Relaxed structures from a DFT study of these cases, among others:
- the reaction Zr(OCH3)2* + F* + CH3OH(g) → Zr(OCH3)3* + HF(g) at a top Zr atom (originally bonded to 6 F) on β-ZrF4(100)
- the reaction Zr(OCH3)3* + F* → Zr vacancy + ZrF(OCH3)3(g) at a top Zr atom (originally bonded to 6 F) on β-ZrF4(100)
- the reaction Zr* + 4 F* → Zr vacancy + ZrF4(g) at a top Zr atom (originally bonded to 6 F) on β-ZrF4(100)
- the reaction Zr* + 4 F* + 3 CH3OH(g) → Zr vacancy + ZrF(OCH3)3(g) + 3 HF(g) at a top Zr atom (originally bonded to 6 F) on β-ZrF4(100)
- the etch reaction ZrF4(s) + 3 CH3OH(g) → ZrF(OCH3)3(g) + 3 HF(g) of bulk ZrF4 (C2/c)
- the reaction Zr(OCH3)2* + F* + Si(CH3)3(OCH3)(g) → Zr(OCH3)3* + SiF(CH3)3(g) at a top Zr atom (originally bonded to 6 F) on β-ZrF4(100)
- the reaction Zr* + 4 F* + 3 Si(CH3)3(OCH3)(g) → Zr vacancy + ZrF(OCH3)3(g) + 3 SiF(CH3)3(g) at a top Zr atom (originally bonded to 6 F) on β-ZrF4(100)
- a top Zr atom (originally bonded to 6 F) carrying 2 OCH3 (the surface has 2 F fewer) on β-ZrF4(100)

They can include metastable forms and reference structures, such as a clean host or a free molecule. Learned potentials proposed many of the starting structures, and made any amorphous part.

A slab (3 C, 125 F, 9 H, 3 O and 32 Zr atoms), relaxed in r2SCAN+rVV10 with the first 54 atoms held:
172
Lattice="12.5928 0 0 3.1541 12.1914 0 0 0 32.5" pbc="T T F"
F 8.293 0.229 6.013
F 3.203 1.425 6
F 3.574 6.325 6.014
F 11.076 7.521 6
F 10.513 4.226 6.604
F 6.764 6.041 6.618
F 5.794 10.322 6.604
F 14.638 12.137 6.618
F 1.495 4.386 6.896
F 9.369 10.482 6.896
F 5.878 0.895 7.079
F 13.751 6.991 7.079
F 4.005 3.724 7.285
F 11.879 9.819 7.285
Zr 4.113 1.719 7.613
Zr 2.83 5.574 7.57
Zr 11.987 7.815 7.613
Zr 10.704 11.67 7.57
F 10.845 2.102 8.087
F 6.126 8.197 8.088
F 8.74 5.354 8.188
F 4.021 11.45 8.188
F 11.486 5.972 8.32
F 6.767 12.068 8.32
F 4.787 5.819 8.4
F 12.66 11.915 8.4
Zr 11.532 0.152 8.48
Zr 10.416 4.125 8.471
Zr 6.812 6.248 8.48
Zr 5.697 10.221 8.471
F 7.436 0.999 9.049
F 2.662 2.151 9
F 2.717 7.094 9.049
F 10.536 8.247 9.001
F 0.376 1.393 9.327
F 5.309 2.244 9.284
F 8.855 3.015 9.265
F 12.305 3.808 9.312
F 6.688 4.335 9.289
F 8.249 7.488 9.327
F 13.182 8.34 9.285
F 4.135 9.111 9.265
F 7.586 9.904 9.312
F 14.561 10.431 9.289
F 2.225 4.56 9.396
F 10.1 10.656 9.396
F 10.72 0.757 10.428
Zr 7.088 2.545 10.386
Zr 1.327 2.974 10.4
F 10.132 5.055 10.414
F 6.001 6.853 10.428
Zr 2.369 8.641 10.386
Zr 9.201 9.069 10.4
F 5.413 11.15 10.414
F 9.707 7.289 11.45
F 6.211 0.965 11.463
F 1.828 1.194 11.451
F 8.64 1.643 11.491
F 3.108 3.334 11.468
F 5.62 3.478 11.545
F 8.025 4.054 11.471
F 14.1 7.061 11.477
F 3.924 7.742 11.487
F 10.974 9.436 11.475
F 13.492 9.584 11.534
F 3.304 10.154 11.466
F 8.676 10.743 11.542
F 12.277 2.458 11.555
F 13.399 4.636 11.56
F 7.563 8.554 11.557
Zr 9.385 5.392 12.342
Zr 4.663 11.484 12.343
F 12.211 0.1 12.385
Zr 10.606 1.467 12.368
F 10.29 3.489 12.376
F 7.496 6.195 12.378
Zr 5.886 7.562 12.369
F 5.573 9.582 12.369
F 5.1 5.684 12.756
F 11.394 5.689 12.762
F 6.67 11.786 12.767
F 12.971 11.784 12.76
F 2.7 5.188 13.098
F 10.569 11.275 13.118
F 4.615 1.791 13.185
Zr 4.293 3.814 13.151
Zr 13.401 5.985 13.189
F 12.504 7.886 13.161
Zr 12.18 9.907 13.151
Zr 8.681 12.077 13.17
F 1.501 0.644 13.968
F 6.892 1.228 14.032
F 9.287 1.8 13.985
F 2.623 2.839 13.975
F 6.245 3.648 14.041
F 8.664 4.328 14.046
F 9.385 6.737 13.968
F 4.555 7.884 13.977
F 10.523 8.915 13.984
F 14.141 9.715 14.03
F 8.366 10.158 14.033
F 3.957 10.421 14.038
F 11.807 1.921 14.063
F 13.086 4.091 14.086
F 2.162 7.283 14.113
F 7.084 8.005 14.058
F 4.814 0.175 15.121
Zr 0.984 2.293 15.135
Zr 7.808 2.744 15.122
F 4.158 4.575 15.084
F 12.623 6.316 15.125
Zr 8.864 8.406 15.123
F 12.058 10.65 15.072
Zr 3.112 8.847 15.153
F 12.731 0.746 16.205
F 8.215 0.982 16.247
F 2.639 1.471 16.17
F 6.032 2.256 16.222
F 9.596 3.093 16.201
F 1.938 3.866 16.231
F 7.991 6.803 16.151
F 10.474 7.577 16.228
F 4.938 9.184 16.169
F 9.823 10.015 16.175
F 3.524 7.087 16.304
F 13.916 8.377 16.261
F 12.226 3.165 16.504
F 7.45 4.272 16.479
F 7.54 9.228 16.485
F 2.8 10.373 16.472
Zr 4.495 1.135 17.039
Zr 3.375 5.131 17.034
Zr 12.37 7.265 17.049
Zr 11.272 11.242 17.024
F 5.397 5.546 17.148
F 13.272 11.634 17.086
F 6.522 11.51 17.197
F 11.299 5.44 17.289
F 14.048 6.025 17.31
F 4.071 3.172 17.426
F 11.922 9.286 17.442
F 9.328 12.134 17.362
Zr 10.778 3.552 17.891
Zr 6.066 9.647 17.907
Zr 7.367 5.794 17.956
Zr 15.253 11.878 18.049
F 10.823 1.575 18.22
F 6.214 7.635 18.245
F 9.009 4.352 18.454
O 4.258 10.227 18.641
F 8.715 6.948 18.667
O 0.826 0.845 18.825
F 4.356 1.058 18.918
F 3.388 5.292 18.912
F 12.389 7.223 18.935
F 11.308 11.447 18.902
F 7.162 9.989 19.416
F 11.703 3.8 19.521
F 6.615 5.067 19.53
O 14.367 11.221 19.583
H 1.768 2.462 19.682
C 1.367 1.484 19.959
C 4.139 9.693 19.976
H 3.212 9.126 20.056
H 4.974 9.015 20.2
H 2.185 0.885 20.368
H 12.982 9.998 20.474
H 0.597 1.63 20.722
H 4.153 10.504 20.704
C 13.594 10.873 20.702
H 12.933 11.699 20.968
H 14.25 10.649 21.549

A slab (3 C, 125 F, 9 H, 3 O and 32 Zr atoms), relaxed in r2SCAN+rVV10 with the first 54 atoms held:
172
Lattice="12.5928 0 0 3.1541 12.1914 0 0 0 32.5" pbc="T T F"
F 8.293 0.229 6.013
F 3.203 1.425 6
F 3.574 6.325 6.014
F 11.076 7.521 6
F 10.513 4.226 6.604
F 6.764 6.041 6.618
F 5.794 10.322 6.604
F 14.638 12.137 6.618
F 1.495 4.386 6.896
F 9.369 10.482 6.896
F 5.878 0.895 7.079
F 13.751 6.991 7.079
F 4.005 3.724 7.285
F 11.879 9.819 7.285
Zr 4.113 1.719 7.613
Zr 2.83 5.574 7.57
Zr 11.987 7.815 7.613
Zr 10.704 11.67 7.57
F 10.845 2.102 8.087
F 6.126 8.197 8.088
F 8.74 5.354 8.188
F 4.021 11.45 8.188
F 11.486 5.972 8.32
F 6.767 12.068 8.32
F 4.787 5.819 8.4
F 12.66 11.915 8.4
Zr 11.532 0.152 8.48
Zr 10.416 4.125 8.471
Zr 6.812 6.248 8.48
Zr 5.697 10.221 8.471
F 7.436 0.999 9.049
F 2.662 2.151 9
F 2.717 7.094 9.049
F 10.536 8.247 9.001
F 0.376 1.393 9.327
F 5.309 2.244 9.284
F 8.855 3.015 9.265
F 12.305 3.808 9.312
F 6.688 4.335 9.289
F 8.249 7.488 9.327
F 13.182 8.34 9.285
F 4.135 9.111 9.265
F 7.586 9.904 9.312
F 14.561 10.431 9.289
F 2.225 4.56 9.396
F 10.1 10.656 9.396
F 10.72 0.757 10.428
Zr 7.088 2.545 10.386
Zr 1.327 2.974 10.4
F 10.132 5.055 10.414
F 6.001 6.853 10.428
Zr 2.369 8.641 10.386
Zr 9.201 9.069 10.4
F 5.413 11.15 10.414
F 6.198 0.952 11.431
F 14.092 7.045 11.444
F 9.709 7.29 11.445
F 1.829 1.191 11.453
F 8.638 1.643 11.491
F 3.091 3.336 11.498
F 8.027 4.058 11.459
F 13.388 4.635 11.55
F 3.921 7.744 11.491
F 10.962 9.439 11.497
F 13.496 9.575 11.547
F 3.308 10.156 11.459
F 8.671 10.742 11.535
F 12.282 2.458 11.566
F 5.622 3.47 11.562
F 7.564 8.555 11.563
Zr 9.382 5.396 12.341
Zr 4.663 11.484 12.347
F 12.213 0.099 12.377
Zr 10.61 1.465 12.368
F 10.289 3.487 12.383
F 7.491 6.196 12.368
Zr 5.886 7.561 12.37
F 5.573 9.583 12.383
F 5.084 5.685 12.748
F 12.963 11.781 12.745
F 11.386 5.677 12.777
F 6.67 11.78 12.783
F 2.687 5.172 13.125
F 12.481 7.88 13.129
F 10.564 11.271 13.135
Zr 8.688 12.086 13.148
F 4.6 1.788 13.171
Zr 4.295 3.816 13.178
Zr 13.399 5.984 13.16
Zr 12.178 9.908 13.167
F 6.917 1.286 13.925
F 1.506 0.652 13.979
F 9.311 1.794 13.977
F 8.617 4.346 14.012
F 9.379 6.765 13.961
F 2.179 7.337 13.994
F 4.574 7.885 13.983
F 8.371 10.137 14.02
F 3.907 10.423 14.02
F 11.813 1.867 14.093
F 2.656 2.845 14.066
F 6.215 3.672 14.071
F 13.082 4.054 14.082
F 7.081 7.972 14.076
F 10.557 8.929 14.066
F 14.099 9.734 14.06
F 4.91 0.173 15.1
Zr 7.824 2.735 15.102
F 4.15 4.628 15.112
F 12.705 6.309 15.086
Zr 8.844 8.421 15.138
Zr 3.097 8.823 15.135
F 12.047 10.707 15.09
Zr 0.972 2.289 15.163
F 9.605 3.212 16.093
F 4.892 9.269 16.129
F 8.213 0.97 16.176
F 2.641 1.459 16.228
F 6.05 2.213 16.172
F 8.065 6.769 16.197
F 3.505 7.049 16.23
F 13.911 8.307 16.217
F 9.772 10.025 16.237
F 0.247 0.665 16.279
F 1.865 3.879 16.291
F 10.451 7.566 16.266
F 7.367 4.225 16.501
F 7.459 9.154 16.48
F 2.711 10.324 16.494
F 12.164 2.96 16.563
Zr 4.527 1.117 17.033
Zr 12.349 7.201 17.031
Zr 11.263 11.249 17.023
F 13.284 11.836 17.045
Zr 3.334 5.13 17.052
F 11.485 5.322 17.107
F 5.379 5.684 17.223
F 6.785 11.462 17.15
F 4.114 3.203 17.345
F 14.077 6.062 17.419
F 11.967 9.3 17.361
F 9.413 12.177 17.45
Zr 10.673 3.502 17.947
Zr 7.313 5.738 17.891
Zr 5.965 9.629 17.946
Zr 15.162 11.825 17.967
F 9.238 5.227 18.181
F 6.952 7.638 18.434
O 4.555 11.257 18.429
F 9.034 2.69 18.56
F 4.526 8.572 18.662
O 11.464 1.537 18.75
F 4.347 1.147 18.916
F 3.419 5.19 18.93
F 12.17 7.206 18.908
F 11.45 11.374 18.901
O 14.494 10.679 19.295
F 11.447 4.198 19.537
F 6.834 4.925 19.52
F 6.951 10.094 19.504
C 4.753 11.858 19.725
H 2.616 0.042 19.812
H 0.932 0.535 19.843
H 14.66 8.738 19.936
H 13.008 9.423 19.937
C 14.06 9.63 20.13
C 11.078 1.441 20.158
H 9.991 1.454 20.233
H 4.541 11.137 20.517
H 11.447 0.51 20.584
H 11.507 2.284 20.695
H 14.183 9.926 21.175

A slab (3 C, 125 F, 9 H, 3 O and 32 Zr atoms), relaxed in r2SCAN+rVV10 with the first 54 atoms held:
172
Lattice="12.5928 0 0 3.1541 12.1914 0 0 0 32.5" pbc="T T F"
F 8.293 0.229 6.013
F 3.203 1.425 6
F 3.574 6.325 6.014
F 11.076 7.521 6
F 10.513 4.226 6.604
F 6.764 6.041 6.618
F 5.794 10.322 6.604
F 14.638 12.137 6.618
F 1.495 4.386 6.896
F 9.369 10.482 6.896
F 5.878 0.895 7.079
F 13.751 6.991 7.079
F 4.005 3.724 7.285
F 11.879 9.819 7.285
Zr 4.113 1.719 7.613
Zr 2.83 5.574 7.57
Zr 11.987 7.815 7.613
Zr 10.704 11.67 7.57
F 10.845 2.102 8.087
F 6.126 8.197 8.088
F 8.74 5.354 8.188
F 4.021 11.45 8.188
F 11.486 5.972 8.32
F 6.767 12.068 8.32
F 4.787 5.819 8.4
F 12.66 11.915 8.4
Zr 11.532 0.152 8.48
Zr 10.416 4.125 8.471
Zr 6.812 6.248 8.48
Zr 5.697 10.221 8.471
F 7.436 0.999 9.049
F 2.662 2.151 9
F 2.717 7.094 9.049
F 10.536 8.247 9.001
F 0.376 1.393 9.327
F 5.309 2.244 9.284
F 8.855 3.015 9.265
F 12.305 3.808 9.312
F 6.688 4.335 9.289
F 8.249 7.488 9.327
F 13.182 8.34 9.285
F 4.135 9.111 9.265
F 7.586 9.904 9.312
F 14.561 10.431 9.289
F 2.225 4.56 9.396
F 10.1 10.656 9.396
F 10.72 0.757 10.428
Zr 7.088 2.545 10.386
Zr 1.327 2.974 10.4
F 10.132 5.055 10.414
F 6.001 6.853 10.428
Zr 2.369 8.641 10.386
Zr 9.201 9.069 10.4
F 5.413 11.15 10.414
F 6.198 0.952 11.43
F 14.091 7.045 11.444
F 9.709 7.29 11.445
F 1.83 1.191 11.453
F 8.637 1.643 11.491
F 3.092 3.337 11.496
F 8.027 4.058 11.459
F 13.389 4.636 11.55
F 3.921 7.744 11.491
F 10.961 9.44 11.498
F 13.496 9.575 11.547
F 3.308 10.155 11.46
F 8.671 10.742 11.534
F 12.281 2.458 11.565
F 5.622 3.47 11.561
F 7.564 8.555 11.563
Zr 9.382 5.396 12.341
Zr 4.663 11.483 12.347
F 12.213 0.098 12.376
Zr 10.61 1.465 12.367
F 10.289 3.487 12.383
F 7.491 6.196 12.367
Zr 5.886 7.561 12.37
F 5.573 9.583 12.382
F 5.085 5.685 12.749
F 12.963 11.781 12.744
F 11.386 5.678 12.776
F 6.669 11.779 12.783
F 2.687 5.174 13.124
F 12.482 7.88 13.129
F 10.564 11.271 13.137
Zr 8.688 12.086 13.147
F 4.599 1.788 13.171
Zr 4.295 3.816 13.177
Zr 13.4 5.985 13.16
Zr 12.179 9.909 13.168
F 6.917 1.287 13.922
F 1.505 0.652 13.977
F 9.311 1.794 13.977
F 8.616 4.346 14.012
F 9.38 6.765 13.961
F 2.179 7.338 13.995
F 4.574 7.885 13.984
F 8.372 10.135 14.017
F 3.909 10.423 14.022
F 11.812 1.867 14.091
F 2.652 2.847 14.059
F 6.215 3.673 14.07
F 13.08 4.056 14.081
F 7.081 7.971 14.077
F 10.559 8.929 14.068
F 14.101 9.735 14.061
F 4.914 0.171 15.099
Zr 7.821 2.735 15.102
F 4.148 4.624 15.113
F 12.705 6.31 15.087
Zr 8.845 8.421 15.138
Zr 3.097 8.823 15.137
F 12.05 10.71 15.091
Zr 0.972 2.29 15.159
F 9.6 3.212 16.096
F 4.892 9.264 16.133
F 8.209 0.969 16.175
F 2.643 1.462 16.218
F 6.046 2.211 16.17
F 8.068 6.767 16.199
F 3.505 7.048 16.231
F 13.913 8.308 16.219
F 9.771 10.027 16.236
F 0.248 0.666 16.279
F 1.864 3.877 16.291
F 10.451 7.567 16.268
F 7.362 4.224 16.501
F 7.461 9.152 16.48
F 2.714 10.325 16.499
F 12.159 2.963 16.551
Zr 4.522 1.113 17.032
Zr 12.349 7.202 17.031
Zr 11.262 11.25 17.024
Zr 3.333 5.128 17.052
F 11.483 5.325 17.109
F 6.773 11.46 17.129
F 13.284 11.844 17.054
F 5.377 5.681 17.224
F 4.113 3.2 17.348
F 14.076 6.061 17.418
F 11.968 9.302 17.358
F 9.407 12.176 17.452
Zr 10.677 3.501 17.946
Zr 7.311 5.738 17.89
Zr 5.968 9.634 17.946
Zr 15.167 11.829 17.97
F 9.234 5.214 18.182
F 6.946 7.637 18.43
O 4.559 11.265 18.445
F 9.052 2.668 18.565
F 4.53 8.588 18.681
O 11.504 1.548 18.753
F 4.318 1.131 18.912
F 3.416 5.188 18.931
F 12.174 7.21 18.909
F 11.443 11.365 18.901
O 14.493 10.689 19.302
F 11.449 4.197 19.536
F 6.834 4.931 19.523
F 6.986 10.094 19.483
C 4.746 11.806 19.771
H 0.935 0.484 19.92
H 14.623 8.739 19.925
H 12.987 9.461 19.949
H 5.768 12.16 19.886
C 14.046 9.643 20.133
C 11.215 1.512 20.184
H 10.188 1.828 20.355
H 4.512 11.053 20.526
H 11.328 0.496 20.561
H 11.901 2.184 20.697
H 14.187 9.926 21.178

A slab (3 C, 125 F, 9 H, 3 O and 32 Zr atoms), relaxed in r2SCAN+rVV10 with the first 54 atoms held:
172
Lattice="12.5928 0 0 3.1541 12.1914 0 0 0 32.5" pbc="T T F"
F 8.293 0.229 6.013
F 3.203 1.425 6
F 3.574 6.325 6.014
F 11.076 7.521 6
F 10.513 4.226 6.604
F 6.764 6.041 6.618
F 5.794 10.322 6.604
F 14.638 12.137 6.618
F 1.495 4.386 6.896
F 9.369 10.482 6.896
F 5.878 0.895 7.079
F 13.751 6.991 7.079
F 4.005 3.724 7.285
F 11.879 9.819 7.285
Zr 4.113 1.719 7.613
Zr 2.83 5.574 7.57
Zr 11.987 7.815 7.613
Zr 10.704 11.67 7.57
F 10.845 2.102 8.087
F 6.126 8.197 8.088
F 8.74 5.354 8.188
F 4.021 11.45 8.188
F 11.486 5.972 8.32
F 6.767 12.068 8.32
F 4.787 5.819 8.4
F 12.66 11.915 8.4
Zr 11.532 0.152 8.48
Zr 10.416 4.125 8.471
Zr 6.812 6.248 8.48
Zr 5.697 10.221 8.471
F 7.436 0.999 9.049
F 2.662 2.151 9
F 2.717 7.094 9.049
F 10.536 8.247 9.001
F 0.376 1.393 9.327
F 5.309 2.244 9.284
F 8.855 3.015 9.265
F 12.305 3.808 9.312
F 6.688 4.335 9.289
F 8.249 7.488 9.327
F 13.182 8.34 9.285
F 4.135 9.111 9.265
F 7.586 9.904 9.312
F 14.561 10.431 9.289
F 2.225 4.56 9.396
F 10.1 10.656 9.396
F 10.72 0.757 10.428
Zr 7.088 2.545 10.386
Zr 1.327 2.974 10.4
F 10.132 5.055 10.414
F 6.001 6.853 10.428
Zr 2.369 8.641 10.386
Zr 9.201 9.069 10.4
F 5.413 11.15 10.414
F 6.188 0.954 11.428
F 1.835 1.193 11.448
F 14.094 7.051 11.448
F 9.708 7.289 11.443
F 8.633 1.639 11.492
F 3.101 3.342 11.482
F 8.027 4.055 11.463
F 13.396 4.641 11.547
F 3.926 7.741 11.492
F 10.955 9.439 11.514
F 3.312 10.145 11.464
F 8.674 10.744 11.53
F 12.282 2.46 11.562
F 5.619 3.468 11.557
F 7.563 8.557 11.565
F 13.496 9.58 11.552
Zr 9.384 5.397 12.341
Zr 4.663 11.481 12.345
F 12.213 0.092 12.354
Zr 10.606 1.466 12.363
F 10.29 3.489 12.378
F 7.496 6.197 12.366
Zr 5.888 7.561 12.374
F 5.575 9.583 12.391
F 5.09 5.687 12.754
F 11.387 5.686 12.767
F 6.675 11.776 12.78
F 12.963 11.786 12.752
F 2.695 5.189 13.12
F 12.487 7.883 13.132
Zr 8.691 12.082 13.145
F 4.596 1.787 13.194
Zr 4.292 3.816 13.166
Zr 13.399 5.989 13.166
Zr 12.185 9.912 13.18
F 10.565 11.266 13.151
F 6.921 1.295 13.897
F 1.506 0.645 13.955
F 9.316 1.812 13.986
F 2.623 2.859 14.006
F 6.219 3.68 14.049
F 8.626 4.354 14.019
F 9.391 6.775 13.962
F 2.174 7.34 14.01
F 4.572 7.889 13.99
F 8.384 10.108 14.002
F 3.91 10.422 14.033
F 11.814 1.848 14.064
F 13.073 4.07 14.054
F 7.084 7.954 14.091
F 10.59 8.931 14.108
F 14.105 9.736 14.073
F 4.937 0.133 15.1
Zr 0.966 2.294 15.126
Zr 7.805 2.741 15.095
F 4.147 4.593 15.115
F 12.687 6.308 15.103
Zr 8.856 8.418 15.146
Zr 3.099 8.825 15.148
F 12.076 10.736 15.104
F 2.677 1.48 16.14
F 6.019 2.196 16.146
F 8.172 0.96 16.154
F 9.529 3.219 16.159
F 8.099 6.752 16.222
F 3.501 7.033 16.226
F 13.928 8.306 16.234
F 4.882 9.248 16.161
F 9.775 10.047 16.24
F 0.296 0.679 16.263
F 1.866 3.858 16.281
F 10.455 7.575 16.302
F 12.1 3.053 16.392
F 7.283 4.235 16.473
F 7.465 9.147 16.475
F 2.713 10.339 16.526
Zr 4.502 1.088 17.021
Zr 3.332 5.112 17.048
Zr 11.265 11.268 17.033
Zr 12.359 7.212 17.055
F 6.682 11.452 17.062
F 13.295 11.939 17.101
F 11.474 5.356 17.243
F 5.355 5.704 17.247
F 11.986 9.326 17.342
F 4.116 3.183 17.36
F 14.075 6.036 17.403
F 9.38 12.181 17.482
Zr 7.295 5.721 17.889
Zr 10.718 3.425 17.973
Zr 5.99 9.626 17.954
Zr 15.186 11.849 17.99
F 9.149 5.004 18.212
F 6.987 7.63 18.431
F 9.304 2.272 18.547
O 11.967 1.693 18.615
H 13.409 3.221 18.558
O 4.533 11.21 18.554
H 1.475 1.589 18.681
F 4.591 8.555 18.728
F 4.145 1.074 18.882
F 3.367 5.129 18.931
F 12.29 7.291 18.937
F 11.405 11.348 18.91
C 0.656 2.236 19.008
F 7.096 10.113 19.418
O 14.414 10.857 19.38
F 6.762 4.948 19.522
F 11.286 4.142 19.636
C 4.644 11.433 19.984
H 0.684 2.355 20.091
H 14.416 8.988 20.221
H 12.837 9.817 20.172
H 5.596 11.918 20.194
C 13.906 9.947 20.33
H 3.832 12.079 20.336
H 4.565 10.483 20.515
H 14.079 10.341 21.334

A molecule (3 C, 1 F, 9 H, 3 O and 1 Zr atoms), relaxed in r2SCAN+rVV10:
17
pbc="F F F"
Zr 0.843 -0.255 -0.278
F 2.604 -0.79 -0.866
O -0.346 -1.76 -0.426
C -1.305 -2.773 -0.489
H -0.909 -3.636 -1.032
H -1.589 -3.097 0.516
H -2.203 -2.421 -1.006
O 0.949 0.325 1.553
C 0.885 0.77 2.875
H 1.886 0.798 3.314
H 0.262 0.101 3.476
H 0.458 1.777 2.922
O 0.226 1.186 -1.393
C -0.327 2.229 -2.138
H 0.32 2.475 -2.985
H -1.311 1.946 -2.524
H -0.442 3.124 -1.519
